Y6O (P-31m)

Y6O was modelled from Sc6O (P-31m; itself a constructed crystal) by replacing Sc by Y.

r2SCAN: meta-GGA DFT (our DFT code), gave the structure
PBEsol: plane-wave DFT (our DFT code), relaxed for itself

Computing times, on virtual CPUs of a shared AMD EPYC server
Method | k-points | One run
r2SCAN (our DFT code) | 8×8×8 | 73 s on 1 CPU
PBEsol (our DFT code) | 8×8×8 | 30 s on 1 CPU
MVS (VASP) | 8×8×8 | not given
TPSS (VASP) | 8×8×8 | not given
HSE06 (our DFT code) | 7×7×7 | 32 s on 8 CPUs
HSE12 (our DFT code) | 7×7×7 | 36 s on 8 CPUs
One run is the wall time to compute the 7-atom cell from scratch, at fixed geometry with those k-points, plus any analysis of its bands, orbitals and charges, which differs between methods.

The resistivity is only the part that phonons cause in a perfect, ordered crystal, by the Boltzmann equation with harmonic phonons and no thermal expansion. In tests, half of 74 compounds measured 1.1 to 2 times r2SCAN's value, or 1.2 to 2.1 times PBEsol's, in part from their defects. A quarter measured more, carbides often several times as much, and a few about a third less than was computed. Oxides are less sure: in IrO₂, both functionals give only about a quarter of a clean crystal's value. With a mean free path under about 3 nm a real metal's resistivity begins to saturate. That is left out, and may be why PBEsol puts titanium's and vanadium's about 25% high. Vanadium's is 60% high in r2SCAN, which makes its coupling too strong. The mean over directions is the inverse of the mean conductivity, and is near a polycrystal's value.

{"space_group": "P-31m (No. 162)", "abc_angstrom": [6.292, 6.292, 5.693], "angles": [90, 90, 120], "sites": [["O", "1a", 0, 0, 0], ["Y", "6k", 0, 0.3203, 0.244]]}

Formation energy (eV/atom): r2SCAN gives −0.872, PBEsol gives −0.834
Volume per atom (Å³): r2SCAN gives 27.88, PBEsol gives 26.40
Resistivity from phonons at 300 K (mean over directions), in μΩ cm: r2SCAN gives 85.2, PBEsol gives 70.1
Bulk modulus (GPa): PBEsol gives 54

It has no band gap in r2SCAN, and the states at the Fermi level are mainly Y d. It has none in HSE06 or HSE12 either.

At 0 K, r2SCAN finds no imaginary vibration in a supercell of 56 atoms, though the machine-learned potential SevenNet-l3i5 finds a vibration that is very soft or unstable.